Relaxed structures: amorphous Ge42Te38Se20

A learned potential made each cell by melting and quenching, and DFT then relaxed it at 0 K.

A cell of the glass, with its volume free (42 Ge, 20 Se and 38 Te atoms), relaxed in r2SCAN+rVV10:
100
Lattice="14.4974 0 0 0 14.4974 0 0 0 14.4974" pbc="T T T"
Ge 10.661 4.434 0.093
Ge 3.461 5.879 0.621
Ge 7.171 3.485 0.747
Se 12.513 9.641 0.698
Ge 14.168 11.383 0.657
Ge 3.48 1.905 0.887
Te 9.415 13.145 0.905
Se 2.108 3.846 1.053
Te 5.207 11.629 1.33
Se 13.087 13.38 1.365
Ge 6.783 13.965 1.479
Se 5.777 4.971 2.054
Se 1.409 10.915 2.177
Ge 10.69 0.78 2.321
Te 8.286 9.383 2.278
Ge 2.595 13.134 2.256
Ge 8.691 2.393 2.429
Te 13.751 2.13 2.604
Te 10.379 4.472 2.655
Ge 0.29 14.211 2.901
Ge 9.208 11.744 3.071
Te 4.187 1.135 3.327
Te 4.055 7.943 3.291
Ge 5.478 3.365 3.825
Te 13.534 7.205 3.761
Ge 6.025 10.543 3.9
Te 7.21 13.098 4.141
Se 11.105 11.358 4.43
Se 7.583 2.531 4.566
Te 0.828 3.303 4.591
Ge 9.179 8.516 4.617
Se 10.455 0.426 4.738
Te 7.921 6.158 4.767
Te 3.565 11.794 5.021
Ge 11.323 2.689 5.258
Ge 5.259 6.718 5.31
Ge 2.887 9.292 5.292
Ge 11.614 8.53 5.352
Te 14.142 13.727 5.601
Se 4.502 4.486 5.705
Ge 13.35 5.194 5.707
Ge 0.561 8.348 5.66
Ge 13.648 1.847 6.096
Te 7.883 10.045 6.321
Ge 9.831 11.88 6.743
Te 13.507 10.115 6.826
Ge 2.031 13.225 6.963
Ge 9.239 5.477 7.097
Te 0.839 6.302 7.202
Se 11.243 6.8 7.153
Te 4.397 8.308 7.2
Te 4.086 1.457 7.625
Te 9.806 3.013 7.556
Ge 5.811 11.678 8.101
Te 1.389 10.887 8.214
Te 7.566 13.863 8.188
Te 0.101 2.849 8.404
Te 11.667 14.24 8.455
Te 7.927 7.016 8.787
Se 3.79 5.414 8.979
Ge 1.871 0.706 9.111
Se 10.695 10.621 9.05
Ge 4.35 3.141 9.575
Ge 12.852 1.573 9.915
Ge 10.628 8.225 9.912
Ge 5.951 5.82 9.978
Te 3.949 12.751 10.018
Te 6.816 10.039 10.068
Ge 9.526 13.815 10.097
Ge 13.262 12.481 10.175
Ge 5.91 0.173 10.349
Se 6.605 3.575 10.294
Se 10.89 4.984 10.824
Te 3.184 8.827 10.848
Se 9.077 1.477 11.134
Te 13.369 8.249 11.144
Ge 9.246 11.361 11.109
Te 2.83 1.976 11.31
Ge 11.154 2.653 11.349
Te 14.23 0.184 11.571
Ge 1.588 6.214 11.847
Ge 5.531 11.551 11.764
Ge 4.946 7.139 11.857
Se 0.03 4.266 12.016
Ge 12.752 5.8 12.097
Se 6.995 13.312 12.319
Te 11.709 12.256 12.414
Te 9.535 8.662 12.506
Se 3.798 5.163 12.681
Te 0.783 11.454 12.744
Ge 11.858 9.671 12.903
Ge 2.381 9.456 13.278
Te 8.367 4.885 13.432
Se 6.012 8.177 13.737
Ge 4.707 10.202 13.709
Te 5.57 2.059 13.813
Te 11.778 2.185 13.851
Te 2.353 14.321 14.301
Se 12.183 6.238 14.372
Te 1.093 7.468 14.369

A cell of the glass, with its volume free (42 Ge, 20 Se and 38 Te atoms), relaxed in r2SCAN+rVV10:
100
Lattice="14.546 0 0 0 14.546 0 0 0 14.546" pbc="T T T"
Ge 4.045 8.9 0.181
Te 12.912 0.746 0.509
Te 8.75 7.018 0.499
Ge 10.309 0.647 0.616
Ge 1.956 0.226 0.705
Se 4.312 14.471 0.803
Ge 10.232 9.043 0.896
Te 1.593 6.356 1.148
Ge 4.966 2.684 1.52
Ge 0.412 3.981 1.673
Te 5.759 5.578 1.738
Te 12.397 8.07 2.06
Ge 7.001 10.677 2.19
Se 13.131 11.368 2.215
Se 9.397 10.791 2.308
Ge 13.238 13.681 2.582
Ge 3.385 5.717 2.852
Te 2.848 10.835 2.916
Te 9.355 0.422 3.046
Te 10.691 3.932 3.048
Se 6.231 8.565 3.009
Te 1.086 0.102 3.177
Te 2.848 3.226 3.334
Ge 1.009 8.791 3.452
Ge 11.393 6.285 3.798
Te 6.937 4.428 4.217
Ge 11.958 10.108 4.215
Te 6.526 12.41 4.203
Ge 3.674 13.426 4.152
Te 11.701 0.092 4.52
Ge 12.865 2.974 4.5
Ge 4.579 9.58 4.477
Te 13.755 5.823 4.876
Te 2.97 7.382 4.935
Ge 7.363 6.998 5.414
Ge 0.33 12.373 5.395
Te 10.03 7.589 5.555
Se 4.453 1.078 5.657
Te 14.284 9.698 5.765
Te 0.731 1.689 6.33
Ge 1.63 4.278 6.322
Ge 5.534 11.069 6.41
Se 2.646 12.587 6.355
Ge 11.516 11.774 6.562
Ge 6.123 3.852 6.69
Ge 6.405 0.013 6.784
Se 11.652 3.065 6.759
Se 7.611 2.123 7.295
Ge 12.398 5.478 7.293
Te 7.52 9.462 7.322
Te 9.525 13.435 7.344
Ge 2.89 0.365 7.477
Te 13.467 13.337 7.555
Se 7.113 5.78 7.716
Ge 4.308 6.942 7.865
Te 3.81 4.104 7.967
Ge 13.461 2.258 8.393
Te 0.171 4.72 8.606
Se 2.005 7.917 8.578
Ge 8.999 11.248 8.608
Se 11.253 10.27 8.71
Te 5.227 0.023 9.405
Ge 8.684 4.723 9.46
Ge 13.445 11.427 9.642
Se 1.758 13.071 10.06
Te 9.115 7.284 10.244
Te 9.657 1.085 10.261
Te 5.279 7.04 10.404
Ge 7.594 13.974 10.504
Te 11.467 3.868 10.6
Se 12.943 7.284 10.73
Ge 2.786 7.525 10.742
Te 4.907 10.581 10.794
Se 8.138 11.641 10.79
Se 12.688 13.326 11.229
Ge 3.926 13.046 11.312
Te 6.734 4.164 11.367
Ge 13.108 9.554 11.79
Ge 0.414 13.888 11.837
Te 0.579 2.019 11.924
Se 1.848 5.672 11.95
Ge 10.84 6.255 11.962
Ge 8.224 2.23 12.128
Te 2.679 9.712 12.254
Ge 14.322 6.583 12.588
Ge 4.241 0.791 12.929
Ge 12.383 2.77 12.866
Te 6.885 0.071 13.021
Te 10.693 10.015 13.005
Ge 7.183 8.189 13.09
Se 14.495 8.708 13.666
Se 5.139 6.822 13.792
Ge 12.117 12.385 13.758
Se 3.838 3.331 13.934
Se 9.814 13.258 13.906
Te 1.179 12.634 13.997
Te 6.154 10.737 14.215
Te 9.511 2.994 14.273
Te 13.012 5.032 14.261
Ge 1.573 2.559 14.367

A cell of the glass, with its volume free (42 Ge, 20 Se and 38 Te atoms), relaxed in r2SCAN+rVV10:
100
Lattice="14.5984 0 0 0 14.5984 0 0 0 14.5984" pbc="T T T"
Se 2.272 6.654 0.079
Ge 7.804 13.765 0.418
Te 10.166 12.498 0.523
Ge 2.028 3.381 0.596
Ge 3.919 4.971 0.595
Ge 8.668 3.093 0.809
Ge 13.037 4.411 0.807
Te 12.561 1.698 0.935
Se 2.855 10.343 0.928
Ge 4.994 11.696 0.921
Se 1.925 0.981 0.983
Se 6.245 2.672 1.318
Ge 6.677 9.973 1.519
Se 13.851 7.828 2.008
Ge 9.179 10.368 2.002
Ge 11.542 7.182 2.307
Te 4.405 13.566 2.537
Te 0.663 4.222 2.645
Te 14.508 12.603 2.559
Se 11.481 4.874 2.712
Se 8.187 5.677 2.656
Te 9.694 1.542 2.826
Se 4.321 5.48 2.902
Ge 7.034 14.484 2.886
Ge 6.325 4.236 3.117
Ge 10.588 13.506 3.097
Ge 0.684 1.578 3.178
Ge 13.169 0.053 3.738
Te 6.023 9.187 3.922
Te 8.361 12.221 3.909
Ge 7.949 7.471 4.26
Te 10.47 8.437 4.357
Te 2.822 1.913 4.879
Ge 0.679 11.99 4.971
Ge 9.125 2.983 5.17
Se 6.6 3.137 5.158
Te 3.294 12.029 5.386
Te 14.278 9.647 5.691
Ge 6.244 14.539 5.75
Te 14.284 5.081 5.836
Te 8.813 0.533 6.34
Te 14.164 13.94 6.319
Ge 2.914 7.782 6.393
Ge 1.948 3.892 6.49
Te 4.137 5.363 6.743
Te 7.399 7.167 6.74
Se 6.313 12.177 6.788
Te 12.128 1.916 6.851
Ge 2.537 0.236 7.14
Te 11.611 12.226 7.18
Te 9.847 5.729 7.421
Se 5.026 0.932 7.829
Ge 11.547 7.842 7.83
Ge 3.014 10.942 7.778
Se 4.46 9.062 7.937
Te 9.461 10.414 7.872
Ge 13.702 6.315 8.091
Ge 0.716 9.935 8.063
Ge 10.543 0.363 8.48
Ge 11.558 3.865 8.464
Te 1.646 2.443 8.633
Te 1.438 7.475 8.734
Ge 5.526 13.323 8.656
Se 6.645 4.11 9.067
Ge 4.069 4.173 9.529
Ge 12.678 12.345 9.591
Se 3.494 12.465 9.578
Ge 8.427 8.003 9.732
Se 13.978 10.36 9.989
Te 9.878 2.619 10.104
Te 13.751 4.406 10.074
Te 14.006 14.531 10.097
Ge 8.753 11.465 10.177
Te 7.552 13.827 10.205
Ge 7.117 5.932 10.628
Te 11.052 7.99 10.598
Ge 6.978 2.462 11.105
Te 4.534 6.544 11.157
Te 10.879 12.227 11.493
Te 7.479 9.708 11.59
Ge 12.243 5.889 11.678
Te 4.257 2.297 11.861
Te 2.712 9.395 11.862
Ge 11.238 1.849 12.427
Se 14.153 6.966 12.651
Ge 14.045 13.738 12.708
Se 7.367 4.555 12.752
Ge 4.963 4.581 12.929
Se 1.855 13.154 12.938
Se 0.833 3.443 13.137
Te 10.815 4.452 13.337
Te 5.999 12.709 13.333
Te 8.64 1.203 13.458
Ge 1.457 10.945 13.488
Ge 14.581 1.294 13.93
Se 13.719 10.681 13.91
Ge 3.646 8.488 14.1
Te 6.146 7.99 14.43
Ge 13.251 8.371 14.35
Te 10.663 8.104 14.529

A cell of the glass, with its volume free (42 Ge, 20 Se and 38 Te atoms), relaxed in r2SCAN+rVV10:
100
Lattice="14.5338 0 0 0 14.5338 0 0 0 14.5338" pbc="T T T"
Te 13.518 7.117 0.33
Ge 7.777 10.105 0.268
Ge 7.071 5.831 0.379
Se 4.039 2.248 0.511
Ge 7.698 13.567 0.471
Ge 10.896 7.22 0.59
Ge 2.62 14.205 0.704
Te 14.056 11.169 0.93
Te 10.125 13.131 1.276
Se 4.031 6.112 1.441
Ge 2.781 9.94 1.922
Te 0.538 3.247 2.035
Se 6.019 13.175 2.131
Ge 13.901 8.878 2.237
Ge 1.664 12.181 2.169
Se 6.568 3.416 2.531
Ge 6.878 10.952 2.49
Ge 2.98 2.682 2.683
Te 13.391 14.247 2.666
Ge 10.671 7.146 3.007
Ge 4.55 4.527 3.173
Se 1.45 8.413 3.28
Te 4.972 9.409 3.336
Te 11.273 2.909 3.44
Te 8.11 7.119 3.426
Ge 8.529 4.435 3.501
Te 11.864 9.305 3.803
Ge 9.614 13.013 3.795
Ge 13.734 1.97 3.877
Te 3.778 0.622 4.049
Te 8.144 0.619 4.407
Ge 11.595 5.348 4.444
Se 8.375 11.051 4.389
Se 13.959 5.636 4.706
Te 1.288 11.856 4.835
Te 12.053 13.072 4.799
Se 4.46 5.411 5.311
Ge 10.212 1.769 5.916
Ge 2.154 14.141 5.944
Te 2.481 3.546 6.02
Te 8.364 3.787 6.168
Te 0.175 1.47 6.268
Ge 10.261 5.676 6.565
Ge 7.029 14.517 6.801
Te 3.444 8.601 7.022
Se 7.872 8.805 6.966
Te 5.851 12.185 6.976
Ge 13.846 5.72 7.092
Se 10.695 11.11 7.173
Te 13.181 8.242 7.398
Se 5.498 1.666 7.612
Ge 7.075 6.45 7.666
Te 11.988 4.01 7.81
Ge 0.542 11.821 7.807
Te 1.595 5.063 8.135
Se 8.801 0.356 8.303
Ge 3.045 0.611 8.485
Ge 12.58 11.819 8.499
Ge 9.717 9.331 8.587
Ge 6.245 9.715 8.681
Se 12.098 14.166 8.713
Ge 1.974 9.877 8.788
Ge 10.466 6.837 8.983
Te 4.796 7.292 9.084
Ge 4.565 13.169 9.101
Ge 7.068 1.587 9.658
Se 8.255 6.139 9.87
Ge 13.342 8.422 10.018
Te 1.106 13.413 10.021
Te 3.887 10.869 10.425
Te 8.212 10.339 10.539
Te 14.115 2.501 10.554
Te 1.309 8.016 10.602
Se 6.325 13.8 10.659
Ge 13.29 14.504 10.737
Te 12.308 10.693 10.849
Te 3.68 1.986 10.943
Te 10.183 2.825 10.879
Te 11.899 6.768 11.367
Ge 8.854 7.968 12.012
Ge 1.874 11.706 12.104
Se 10.195 13.347 12.22
Ge 1.476 2.205 12.367
Ge 12.289 3.589 12.439
Te 5.86 4.875 12.529
Ge 5.05 0.27 12.621
Ge 9.913 1.08 12.747
Ge 12.554 13.705 13.059
Te 1.508 4.689 13.184
Ge 0.369 9.626 13.19
Se 7.187 11.918 13.367
Se 3.663 12.759 13.426
Te 6.478 8.204 13.587
Se 0.725 0.364 13.7
Te 9.71 5.28 13.92
Se 11.925 1.486 14.006
Te 2.794 8.898 14.031
Te 7.695 1.474 14.08
Te 10.306 9.609 14.127
Ge 3.927 4.508 14.182

A cell of the glass, with its volume free (42 Ge, 20 Se and 38 Te atoms), relaxed in r2SCAN+rVV10:
100
Lattice="14.5641 0 0 0 14.5641 0 0 0 14.5641" pbc="T T T"
Ge 9.372 3.759 0.015
Se 4.504 6.598 0.218
Te 3.019 13.634 0.406
Ge 9.089 12.238 0.53
Ge 9.809 7.671 0.585
Ge 0.871 8.402 0.639
Te 4.526 2.518 0.845
Ge 0.024 2.252 0.911
Se 11.638 9.321 0.858
Te 7.92 9.855 0.977
Se 4.308 10.272 1.021
Ge 3.278 4.771 1.08
Te 6.91 13.557 1.199
Te 0.227 10.83 1.447
Ge 3.222 8.205 1.502
Ge 2.3 1.288 1.584
Se 8.077 4.288 1.881
Se 14.157 6.876 2.029
Ge 2.617 11.651 2.002
Se 10.954 12.552 1.966
Ge 11.417 0.428 2.13
Se 10.629 6.839 3.067
Te 13.319 3.579 3.243
Ge 11.043 9.205 3.155
Te 13.965 13.848 3.398
Ge 8.667 9.938 3.507
Ge 7.759 13.984 3.593
Te 2.97 5.166 3.742
Se 9.667 0.863 3.937
Ge 9.294 3.436 3.899
Ge 3.794 7.809 3.936
Se 2.446 1.587 3.952
Ge 0.667 6.577 4.088
Se 7.336 8.05 4.194
Ge 0.067 1.623 4.347
Te 3.405 11.978 4.444
Te 5.713 0.725 4.534
Se 12.707 10.121 4.59
Se 1.653 8.556 4.933
Ge 9.046 6.343 4.961
Te 7.973 11.855 5.118
Te 6.891 3.178 5.196
Ge 1.256 13.287 5.43
Te 13.383 5.351 5.492
Ge 5.597 8.871 6.071
Ge 12.018 9.055 6.612
Te 10.877 3.233 6.805
Se 0.435 11.398 6.829
Te 11.78 14.123 6.786
Te 0.278 2.257 6.863
Se 10.263 7.447 6.895
Se 5.665 6.518 7.004
Ge 2.247 0.397 7.294
Ge 8.201 1.788 7.284
Te 14.173 7.929 7.572
Te 3.914 2.566 7.662
Te 4.65 12.991 7.876
Te 7.64 9.654 7.987
Ge 13.386 12.575 8.064
Ge 5.903 0.786 8.29
Ge 12.482 1.61 8.373
Ge 9.587 5.029 8.359
Te 3.32 9.688 8.365
Ge 3.601 6.891 8.539
Te 11.376 10.834 8.603
Ge 7.123 7.082 9.061
Te 8.603 13.519 9.087
Ge 6.602 11.779 9.186
Te 7.682 3.41 9.363
Ge 1.417 0.27 9.684
Ge 2.939 4.106 9.732
Ge 12.991 7.148 9.746
Se 14.079 13.376 10.206
Te 11.605 4.988 10.263
Ge 0.86 9.798 10.491
Te 0.719 2.712 10.603
Ge 11.767 9.136 10.636
Ge 5.166 1.05 10.718
Se 5.018 7.223 10.696
Ge 4.257 9.562 10.783
Te 10.584 1.678 10.898
Te 0.675 7.031 11.085
Te 9.368 8.528 11.398
Te 3.182 13.998 11.43
Se 4.461 3.27 11.543
Ge 8.69 14.48 11.52
Te 6.166 11.08 11.653
Se 2.523 10.02 12.314
Te 13.318 10.259 12.43
Se 6.692 0.686 12.555
Ge 10.474 6.333 12.572
Te 9.736 12.328 12.566
Te 8.142 5.027 12.699
Ge 2.47 2.155 12.792
Ge 11.813 1.719 13.217
Ge 13.736 7.692 13.366
Te 13.991 0.373 13.598
Te 1.14 4.427 14.135
Te 11.985 4.159 14.242
Te 9.611 1.11 14.555

A cell of the glass, with its volume free (42 Ge, 20 Se and 38 Te atoms), relaxed in r2SCAN+rVV10:
100
Lattice="14.3714 0 0 0 14.3714 0 0 0 14.3714" pbc="T T T"
Ge 8.489 1.861 0.202
Te 5.87 12.086 0.602
Te 4.259 2.797 0.694
Ge 13.239 13.405 0.791
Ge 10.239 4.284 1
Se 7.911 3.892 1.324
Se 5.022 6.462 1.318
Te 12.423 8.322 1.43
Ge 3.638 8.522 1.377
Se 11.369 12.122 1.715
Ge 2.711 0.476 1.848
Ge 0.966 8.761 1.819
Te 1.124 5.928 2.041
Ge 7.34 10.037 1.984
Te 8.267 14.331 1.95
Te 0.768 12.58 2.543
Ge 3.635 4.714 2.6
Te 8.519 7.261 2.647
Se 11.609 4.916 2.818
Se 12.496 1.071 2.879
Te 5.023 9.585 3.451
Te 4.652 13.766 3.521
Ge 12.933 10.893 3.627
Ge 10.723 13.575 3.74
Te 1.791 2.063 3.825
Ge 6.044 6.945 3.757
Ge 7.616 1.492 4.082
Ge 11.756 2.95 4.208
Te 8.567 11.18 4.155
Te 5.873 3.467 4.252
Ge 14.137 14.311 4.532
Ge 9.128 8.667 4.712
Te 1.093 9.335 4.747
Ge 3.265 11.683 4.791
Se 12.327 12.472 5.397
Ge 3.455 0.788 5.49
Te 11.624 8.418 5.463
Te 9.768 1.879 5.561
Se 13.606 3.525 5.633
Ge 0.912 6.685 5.569
Ge 8.115 4.882 5.75
Te 6.983 0.021 6.164
Te 3.613 6.602 6.179
Te 7.531 7.605 6.5
Se 1.893 13.391 6.595
Te 5.024 11.085 6.845
Ge 5.308 2.117 6.887
Ge 2.487 8.931 7.154
Se 10.549 4.977 7.421
Se 2.309 3.25 7.611
Ge 12.482 3.572 7.732
Se 7.002 4.309 7.875
Te 8.563 10.239 7.872
Ge 11.025 9.043 8.005
Te 0.538 7.181 8.249
Ge 3.44 12.566 8.277
Ge 9.109 3.06 8.383
Se 11.84 1.409 8.474
Te 9.149 13.031 8.504
Ge 2.814 5.571 8.633
Te 12.698 11.01 8.741
Te 4.685 0.376 9.273
Ge 11.34 6.832 9.411
Ge 2.547 1.915 9.547
Se 13.715 4.303 9.57
Te 5.236 8.294 9.551
Se 8.863 6.916 9.928
Te 0.5 0.272 10.035
Te 2.169 11.114 10.161
Ge 10.799 12.067 10.249
Ge 9.116 1.028 10.524
Ge 7.595 9.386 10.575
Ge 12.841 2.196 10.692
Se 10.046 3.478 10.888
Te 6.495 11.997 10.888
Se 2.948 3.575 11.217
Te 12.374 8.814 11.382
Ge 9.994 10.052 11.488
Ge 8.634 5.239 11.605
Ge 5.164 6.918 11.734
Te 6.147 4.456 11.815
Ge 4.089 11.425 11.936
Te 11.189 14.063 11.871
Te 2.537 7.206 12.24
Te 7.131 1.215 12.458
Ge 1.104 13.872 12.524
Se 13.487 5.2 13.009
Se 13.926 12.019 13.083
Se 3.362 13.451 13.133
Te 6.809 8.399 13.219
Ge 7.927 12.673 13.241
Te 1.185 9.895 13.286
Ge 2.212 3.102 13.474
Ge 12.329 7.247 13.506
Te 9.823 6.373 13.792
Ge 1.342 5.415 13.854
Ge 4.736 9.942 13.887
Te 9.462 10.383 13.953
Te 0.199 1.446 14.088
Se 10.837 2.288 14.242
